Relaxed surfaces of TiHf5Ba6O18 (Amm2)

Miller indices refer to the conventional cell with roughly a = 24.9 Å, b = 5.9 Å, c = 5.9 Å. A slab's termination, or an adsorbate's site, needn't be the most stable one. Unless it was free, the lattice is the bulk crystal's, which may come from another functional.

A (100) slab (6 Ba, 5 Hf, 18 O and 1 Ti atoms), relaxed in r2SCAN with the first 15 atoms held:
30
Lattice="4.1693 0 0 -0.0084 4.1693 0 0 0 38.5113" pbc="T T F"
Hf 0 0 13.895
O 0 2.077 13.901
O 2.084 4.165 13.901
Ba 2.085 2.08 15.982
O 0.001 4.159 15.981
O 0.003 2.077 18.073
Hf -0.001 4.162 18.072
O 2.084 4.162 18.073
Ba 2.088 2.077 20.163
O -0.001 4.162 20.163
O 0.003 2.077 22.253
Hf -0.001 4.161 22.253
O 2.084 4.162 22.253
Ba 2.088 2.077 24.344
O -0.001 4.162 24.344
Ba 1.984 2.181 8.039
O 0.069 4.092 7.961
O 2.172 0.003 9.838
Ti 4.035 0.134 9.815
O 4.162 1.997 9.838
Ba 2.046 2.119 11.848
O 0.036 4.125 11.799
O 0.003 2.077 26.423
Hf -0.001 4.162 26.413
O 2.084 4.162 26.423
O -0.002 4.163 28.528
Ba 2.086 2.079 28.613
O 0.002 2.079 30.545
Hf -0.003 4.164 30.493
O 2.082 4.163 30.545

A (100) slab (12 Ba, 10 Hf, 36 O and 2 Ti atoms), relaxed in r2SCAN:
60
Lattice="4.1693 0 0 0.0169 8.3386 0 0 0 40.5894" pbc="T T F"
O 1.93 3.805 7.793
Ti 0.129 4.25 8.012
O 0.069 5.942 8.012
Ba 2.158 6.514 9.688
O 4.134 3.87 9.777
O 4.156 0.184 9.908
Ba 2.073 2.038 9.939
O 2.083 4.172 11.837
O 4.175 6.251 11.791
Hf 0.002 0.016 11.9
Hf 4.171 4.196 11.951
O 2.099 8.336 11.984
O 4.171 2.112 12.054
Ba 2.085 2.074 14.029
O 4.168 4.263 13.993
Ba 2.093 6.3 14.016
O 4.18 8.283 14.051
O 2.079 0.02 16.137
Hf 4.163 0.013 16.113
O 4.168 2.105 16.075
O 2.086 4.183 16.085
Hf 4.171 4.19 16.113
O 4.176 6.267 16.157
O 4.163 0.041 18.217
Ba 2.082 2.097 18.204
O 4.171 4.161 18.191
Ba 2.091 6.275 18.205
O 2.078 0.017 20.31
Hf 4.163 0.017 20.297
O 4.167 2.101 20.315
O 2.087 4.186 20.279
Hf 4.171 4.186 20.292
O 4.176 6.271 20.274
Ba 2.082 2.106 22.385
O 4.172 4.211 22.372
Ba 2.091 6.266 22.386
O 4.179 8.331 22.399
O 4.167 2.098 24.433
O 2.078 0.014 24.505
Hf 4.163 0.021 24.476
O 2.087 4.189 24.453
Hf 4.172 4.182 24.476
O 4.176 6.274 24.515
O 4.172 4.114 26.539
O 4.16 0.094 26.596
Ba 2.084 2.131 26.574
Ba 2.093 6.243 26.56
O 4.179 6.281 28.535
Hf 4.163 0.026 28.639
O 2.091 4.167 28.605
Hf 0.01 4.186 28.689
O 2.075 0.003 28.752
O 4.167 2.081 28.798
O 4.165 4.353 30.681
Ba 2.081 6.208 30.651
O 4.143 8.04 30.812
Ba 2.15 2.345 30.902
Ti 0.121 0.081 32.577
O 0.061 1.772 32.577
O 1.939 7.974 32.796

A (011) slab (18 Ba, 15 Hf, 54 O and 3 Ti atoms), relaxed in r2SCAN with the first 30 atoms held:
90
Lattice="4.1693 0 0 0 24.7894 0 0 0 26.3086" pbc="T T F"
Ba 2.12 1.958 12.069
O 4.16 4.043 12.116
Ba 2.075 6.124 12.114
O 4.158 8.214 12.116
Ba 2.072 10.304 12.117
O 4.158 12.395 12.116
Ba 2.072 14.485 12.117
O 4.158 16.575 12.116
Ba 2.075 18.666 12.114
O 4.16 20.747 12.116
Ba 2.12 22.831 12.069
O 4.157 0 12.217
Ti 0.135 0 14.051
O 1.968 0 14.201
O 4.115 1.935 14.239
O 2.069 4.043 14.198
Hf 4.161 4.036 14.193
O 4.151 6.123 14.203
O 2.069 8.214 14.2
Hf 4.153 8.214 14.201
O 4.153 10.304 14.201
O 2.069 12.395 14.2
Hf 4.153 12.395 14.201
O 4.153 14.485 14.201
O 2.069 16.575 14.2
Hf 4.153 16.575 14.201
O 4.151 18.667 14.203
O 2.069 20.747 14.198
Hf 4.161 20.753 14.193
O 4.115 22.854 14.239
O 4.161 8.192 7.945
O 4.161 12.395 7.944
O 4.161 16.597 7.945
O 4.164 3.994 7.956
O 4.164 20.795 7.956
O 4.143 0 8.061
Ba 2.138 2.065 8.087
Ba 2.078 6.18 8.065
Ba 2.072 10.322 8.063
Ba 2.072 14.467 8.063
Ba 2.078 18.609 8.065
Ba 2.138 22.724 8.087
Ti 0.128 0 9.887
O 1.988 0 9.984
O 4.128 1.94 10.031
O 2.08 4.047 9.991
Hf 0.003 4.059 10.003
O 4.161 6.127 9.99
O 2.075 8.215 9.991
Hf 4.159 8.226 9.993
O 4.16 10.305 9.985
O 2.074 12.395 9.991
Hf 4.158 12.395 9.991
O 4.16 14.484 9.985
O 2.075 16.574 9.991
Hf 4.159 16.564 9.993
O 4.161 18.662 9.99
Hf 0.003 20.731 10.003
O 2.08 20.743 9.991
O 4.128 22.849 10.031
O 4.129 0 16.244
Ba 2.108 1.944 16.302
O 4.15 4.058 16.291
O 4.151 8.219 16.301
O 4.152 12.395 16.301
O 4.151 16.571 16.301
O 4.15 20.731 16.291
Ba 2.108 22.845 16.302
Ba 2.065 6.105 16.419
Ba 2.066 10.298 16.417
Ba 2.066 14.492 16.417
Ba 2.065 18.685 16.419
Ti 0.141 0 18.067
O 1.917 0 18.15
O 4.101 1.943 18.286
Hf 4.149 4 18.261
O 2.056 4.053 18.321
O 4.144 6.129 18.305
O 2.064 8.222 18.324
Hf 4.15 8.199 18.271
O 4.15 10.307 18.308
O 2.066 12.395 18.323
Hf 4.151 12.395 18.271
O 4.15 14.483 18.308
O 2.064 16.567 18.324
Hf 4.15 16.591 18.271
O 4.144 18.66 18.305
O 2.056 20.737 18.321
Hf 4.149 20.79 18.261
O 4.101 22.846 18.286

A (111) slab (18 Ba, 15 Hf, 54 O and 3 Ti atoms), relaxed in r2SCAN with the first 30 atoms held:
90
Lattice="4.1693 0 0 0.0084 25.1376 0 0 0 27.7886" pbc="T T F"
O 2.077 12.222 12.012
Hf 4.161 12.222 12.012
O 4.166 24.774 12.112
Ba 2.12 1.592 12.291
O 4.162 14.283 12.359
O 4.16 3.64 12.682
O 2.077 16.344 12.705
Hf 4.162 16.345 12.705
Ba 2.075 5.692 13.025
O 4.159 18.407 13.055
O 4.158 7.754 13.374
O 2.077 20.459 13.394
Hf 4.169 20.466 13.391
Ba 2.072 9.814 13.721
O 4.123 22.53 13.785
Ti 0.143 24.47 13.92
O 4.158 11.876 14.068
O 1.976 24.445 14.068
O 4.115 1.209 14.427
Ba 2.072 13.938 14.415
O 2.069 3.294 14.735
Hf 4.161 3.289 14.73
O 4.158 15.998 14.761
O 4.151 5.345 15.086
Ba 2.075 18.061 15.105
O 2.069 7.408 15.43
Hf 4.153 7.408 15.43
O 4.16 20.112 15.453
O 4.153 9.469 15.777
Ba 2.12 22.176 15.752
O 2.079 12.686 7.653
O 0.065 0.541 8.05
Hf 4.164 13.101 7.957
O 4.166 14.955 8.218
Ba 2.178 2.147 8.297
O 4.155 4.415 8.594
O 2.083 16.954 8.601
Hf 4.167 17.117 8.702
Ba 2.084 6.212 8.998
O 4.171 19.058 8.975
O 4.158 8.534 9.28
O 2.092 21.086 9.291
Hf 0.01 21.185 9.386
Ba 2.077 10.254 9.663
O 4.174 23.155 9.702
Ti 0.173 25.114 9.701
O 4.163 12.581 9.796
O 2.003 0.058 9.988
O 4.132 1.919 10.317
Ba 2.079 14.708 10.37
Hf 0.005 3.934 10.574
O 2.081 4.027 10.607
O 4.164 16.645 10.598
O 4.162 6.057 10.947
Ba 2.085 18.849 10.963
O 2.076 8.129 11.305
Hf 4.161 8.06 11.286
O 4.17 20.755 11.299
O 4.162 10.218 11.578
Ba 2.134 22.997 11.594
O 2.07 11.643 16.115
O 4.163 24.029 16.143
Hf 4.155 11.456 16.211
Ba 2.11 0.916 16.431
O 4.152 13.642 16.42
O 4.154 2.853 16.794
O 2.067 15.724 16.833
Hf 4.153 15.607 16.87
O 4.141 17.742 17.142
Ba 2.068 5.007 17.211
O 4.152 6.901 17.462
O 2.055 19.815 17.515
Hf 4.142 19.722 17.552
Ti 0.121 23.831 17.927
O 4.086 21.832 18.134
O 1.96 23.593 18.145
O 4.156 11.472 18.202
Ba 2.07 13.172 18.406
O 4.104 0.394 18.519
Ba 2.065 9.205 18.459
Hf 4.153 2.576 18.742
O 2.059 2.425 18.767
O 4.153 15.428 18.882
Ba 2.064 17.258 19.114
O 4.144 4.483 19.182
O 2.065 6.548 19.449
Hf 4.15 6.639 19.425
O 4.151 19.409 19.557
Ba 2.039 21.338 19.658
O 4.149 8.537 19.801
